Relaxed point defects in Ga4As3P (P-43m)

Each is one defect in a periodic cell, named by the atoms that it adds and removes. Nearby atoms may have rearranged, and its site needn't be the most stable one. Unless it was free, the lattice is the bulk crystal's, which may come from another functional.

One As vacancy (As35Ga48P12, charge +3), relaxed in r2SCAN:
95
Lattice="5.612 11.224 5.612 5.612 5.612 -11.224 -5.612 11.224 -5.612" pbc="T T T"
As 2.816 16.813 -13.99
Ga 1.357 15.407 -12.61
As 2.812 14.028 -11.217
P 0.036 16.792 -11.177
As 2.82 19.592 -11.197
Ga 3.962 10.13 -10.138
Ga 1.358 12.608 -9.864
Ga 4.228 15.475 -9.85
Ga 6.967 12.651 -9.84
Ga -1.402 15.412 -9.812
Ga 1.366 18.218 -9.787
Ga 4.258 21.087 -9.821
As 2.803 11.237 -8.37
As 0.014 14.021 -8.396
As 5.614 14.061 -8.414
As 2.809 16.826 -8.404
As 0.005 19.632 -8.379
As 5.615 19.623 -8.416
As 2.812 22.438 -8.404
As 5.613 25.22 -8.419
Ga 1.333 9.822 -7.007
Ga -1.369 12.573 -7.007
Ga 4.258 12.652 -6.993
Ga 1.385 15.46 -6.973
Ga 6.999 15.48 -6.986
Ga 4.232 18.218 -6.983
Ga 1.384 21.075 -6.971
Ga 6.974 21.088 -7.021
Ga 4.232 23.82 -6.98
Ga 3.979 6.703 -6.704
Ga 7.26 10.128 -6.695
P 0.008 5.611 -5.614
As 2.81 8.458 -5.593
P 0.007 11.218 -5.607
P 5.587 11.26 -5.565
As 2.813 14.024 -5.604
As 8.415 14.027 -5.618
As -2.801 14.064 -5.626
P -0.001 16.83 -5.604
P 5.612 16.834 -5.609
As 2.805 19.633 -5.611
As 8.408 19.594 -5.634
P 5.615 22.435 -5.614
As 2.806 25.244 -5.61
Ga -3.977 12.308 -4.521
Ga -1.362 9.821 -4.257
Ga 1.365 6.973 -4.223
Ga 4.26 9.839 -4.174
Ga 1.392 12.592 -4.24
Ga 7.017 12.639 -4.185
Ga -1.332 15.435 -4.218
Ga 9.867 15.409 -4.23
Ga 4.229 15.469 -4.232
Ga 1.385 18.207 -4.235
Ga 6.943 18.23 -4.222
Ga 4.222 21.07 -4.247
As 2.81 5.607 -2.798
As 0.022 8.434 -2.803
As 2.816 11.229 -2.801
As 0.031 14.018 -2.805
As 5.599 14.038 -2.801
As 2.806 16.835 -2.803
As 8.416 16.82 -2.848
As -0.012 19.627 -2.826
As 5.582 19.639 -2.806
As 2.804 22.441 -2.813
Ga 1.354 4.222 -1.429
Ga -1.403 7.023 -1.426
Ga 4.228 6.979 -1.362
Ga 1.395 9.861 -1.369
Ga -1.333 12.614 -1.392
Ga 4.236 12.604 -1.366
Ga 6.976 15.438 -1.363
Ga 1.392 15.461 -1.377
Ga -1.359 18.224 -1.365
Ga 4.23 18.202 -1.375
Ga 1.396 21.028 -1.42
P 0.028 5.648 -0.041
As 2.807 8.411 0.002
P 0.002 11.221 0.002
P 5.61 11.22 0.001
As 2.808 14.029 0
P 0.002 16.822 -0.005
As 2.81 19.634 -0.007
Ga 4.231 9.851 1.37
Ga 1.384 12.609 1.368
Ga 6.992 12.59 1.362
Ga 4.231 15.464 1.359
Ga 1.38 18.211 1.358
As 2.808 5.62 2.764
As 2.805 11.222 2.797
As 5.616 14.028 2.77
As 2.805 16.832 2.789
Ga 4.251 12.611 4.174
P 5.577 11.182 5.566

Ga in place of one P atom (As36Ga49P11, charge -2), relaxed in r2SCAN:
96
Lattice="5.612 11.224 5.612 5.612 5.612 -11.224 -5.612 11.224 -5.612" pbc="T T T"
Ga 1.352 18.215 -15.478
As 2.811 16.867 -14.023
Ga 1.375 15.467 -12.629
P 0.008 11.225 -11.233
P 5.611 11.219 -11.223
As 2.805 14.037 -11.23
P -0.002 16.843 -11.23
As 2.806 19.656 -11.232
Ga 1.376 12.607 -9.859
Ga -1.382 15.467 -9.851
Ga 4.24 15.459 -9.856
Ga 1.377 18.224 -9.859
Ga 4.232 9.832 -9.841
Ga 4.229 21.083 -9.846
As 0.004 8.419 -8.423
As 5.633 8.442 -8.39
As 2.805 11.233 -8.42
As 0.002 14.028 -8.427
As 5.617 14.034 -8.413
As 2.813 16.84 -8.429
As 5.621 19.651 -8.425
As 2.798 22.459 -8.411
As 5.584 25.242 -8.402
Ga 4.225 6.999 -7.01
Ga 1.374 9.854 -6.993
Ga 6.966 9.876 -6.978
Ga -1.399 12.613 -6.995
Ga 4.233 12.607 -6.992
Ga 1.379 15.459 -7.01
Ga 7.017 15.467 -6.992
Ga 4.246 18.22 -6.999
Ga 1.379 21.074 -6.988
Ga 6.991 21.089 -6.984
Ga 4.247 23.829 -6.975
P -0.009 5.614 -5.605
As 2.796 8.415 -5.606
Ga -5.608 11.215 -5.609
P -0.007 11.229 -5.614
P 5.589 11.231 -5.587
As 2.802 14.033 -5.615
As 8.395 14.01 -5.585
As -2.783 14.053 -5.588
P 0.024 16.842 -5.634
P 5.622 16.839 -5.61
As 2.828 19.648 -5.616
As 8.407 19.663 -5.634
Ga -1.366 15.487 -4.257
Ga 1.379 18.22 -4.26
Ga 1.364 6.993 -4.235
Ga 4.212 9.848 -4.232
Ga -1.407 9.856 -4.235
Ga 1.365 12.61 -4.236
Ga 6.966 12.61 -4.236
Ga 4.237 15.463 -4.235
Ga 9.849 15.482 -4.247
Ga 7.016 18.226 -4.232
Ga 4.262 21.09 -4.244
As 2.803 5.621 -2.805
As -0.007 8.425 -2.806
As 5.608 8.422 -2.81
As 2.794 11.228 -2.796
As -0.007 14.042 -2.805
As 5.609 14.038 -2.785
As -2.8 16.842 -2.8
As 2.816 16.849 -2.812
As 8.393 16.814 -2.779
As 0.029 19.622 -2.83
As 2.835 22.427 -2.829
Ga 1.382 4.219 -1.379
Ga -1.38 6.989 -1.38
Ga 4.232 6.995 -1.38
Ga 1.367 9.847 -1.372
Ga -1.381 12.592 -1.38
Ga 4.227 12.609 -1.368
Ga 1.38 15.471 -1.385
Ga 6.982 15.477 -1.35
Ga -1.379 18.244 -1.381
Ga 4.252 18.22 -1.367
Ga 1.366 21.095 -1.376
As 2.81 8.422 0.006
P -0.002 11.234 -0.001
P 5.614 11.227 0.008
As 2.8 14.04 0.008
As 8.415 14.028 0.002
P 0.002 16.845 0.001
As 2.822 19.631 -0.027
Ga 1.375 6.99 1.376
Ga 4.234 9.854 1.403
Ga 1.375 12.589 1.373
Ga 6.996 12.612 1.402
Ga 4.241 15.478 1.376
Ga 1.379 18.248 1.378
As 2.802 11.256 2.8
As 5.591 14.052 2.791
As 2.8 16.844 2.799
Ga 4.263 12.597 4.257

Ga in place of one As atom (As35Ga49P12, charge -2), relaxed in r2SCAN:
96
Lattice="5.612 11.224 5.612 5.612 5.612 -11.224 -5.612 11.224 -5.612" pbc="T T T"
Ga 1.318 18.274 -15.424
As 2.798 11.228 -14.023
As -0.001 14.04 -14.027
As 2.814 22.46 -14.005
Ga 1.384 15.489 -12.602
Ga 4.202 18.224 -12.601
As 2.811 8.444 -11.212
P 0.006 11.228 -11.226
P 5.597 11.236 -11.233
As 2.804 14.033 -11.228
P -0.017 16.827 -11.212
P 5.602 16.843 -11.226
As 2.801 19.676 -11.228
P 5.61 22.457 -11.223
Ga 1.38 18.223 -9.872
Ga 4.232 21.059 -9.853
Ga 4.308 9.808 -9.789
Ga 1.383 12.611 -9.839
Ga -1.366 15.464 -9.839
Ga 4.235 15.457 -9.846
Ga 6.977 18.211 -9.84
As 2.799 5.611 -8.387
As 0.009 8.42 -8.411
Ga 5.616 8.409 -8.412
As -2.794 11.23 -8.42
As 2.805 11.23 -8.439
As 0.004 14.03 -8.425
As 5.614 14.02 -8.418
As 2.806 16.842 -8.422
As 8.421 16.84 -8.411
As 5.61 19.648 -8.415
As 2.807 22.456 -8.424
Ga 4.292 7.048 -7.027
Ga 6.917 9.817 -7.042
Ga 1.405 9.858 -6.986
Ga -1.361 12.62 -6.995
Ga 4.23 12.587 -6.988
Ga 1.377 15.461 -7
Ga 6.986 15.456 -6.993
Ga 4.24 18.212 -6.995
Ga 9.843 18.221 -6.962
Ga 1.379 21.075 -6.998
Ga 6.992 21.052 -6.983
Ga 4.233 23.833 -6.991
As 2.802 2.811 -5.606
P -0.001 5.615 -5.596
As -2.801 8.427 -5.613
As 2.794 8.398 -5.599
P 0.001 11.224 -5.616
P 5.625 11.242 -5.592
As -2.789 14.009 -5.624
As 2.806 14.035 -5.612
As 8.422 14.033 -5.606
P -0.004 16.832 -5.621
P 5.618 16.839 -5.604
As 2.812 19.641 -5.615
Ga 4.222 9.857 -4.253
Ga 1.37 18.214 -4.25
Ga 1.371 7.014 -4.22
Ga -1.371 9.861 -4.22
Ga 1.368 12.612 -4.235
Ga 6.971 12.621 -4.229
Ga -1.405 15.469 -4.237
Ga 4.231 15.462 -4.233
Ga 9.839 15.489 -4.235
Ga 7.016 18.22 -4.23
Ga 4.241 21.074 -4.234
As 0.001 2.809 -2.795
As 2.8 5.611 -2.811
As -0.011 8.421 -2.798
As 5.611 8.426 -2.813
As -2.804 11.229 -2.831
As 2.798 11.227 -2.8
As -0.01 14.036 -2.805
As 5.597 14.032 -2.786
As 2.803 16.843 -2.807
As 0.02 19.646 -2.818
Ga 1.387 4.244 -1.356
Ga -1.371 6.999 -1.376
Ga 4.23 6.997 -1.39
Ga 1.367 9.852 -1.378
Ga 4.219 12.604 -1.374
Ga 1.37 15.464 -1.38
Ga 6.979 15.467 -1.383
Ga -1.373 18.23 -1.397
Ga 4.235 18.22 -1.374
Ga 1.376 21.079 -1.39
As 2.805 8.424 -0.002
P 5.609 11.224 0.001
As 2.795 14.03 0.011
P 0.022 22.435 -0.013
Ga 1.383 6.974 1.371
Ga 4.23 9.848 1.379
Ga 6.987 12.609 1.381
Ga 4.228 15.463 1.387
Ga 1.377 18.227 1.376
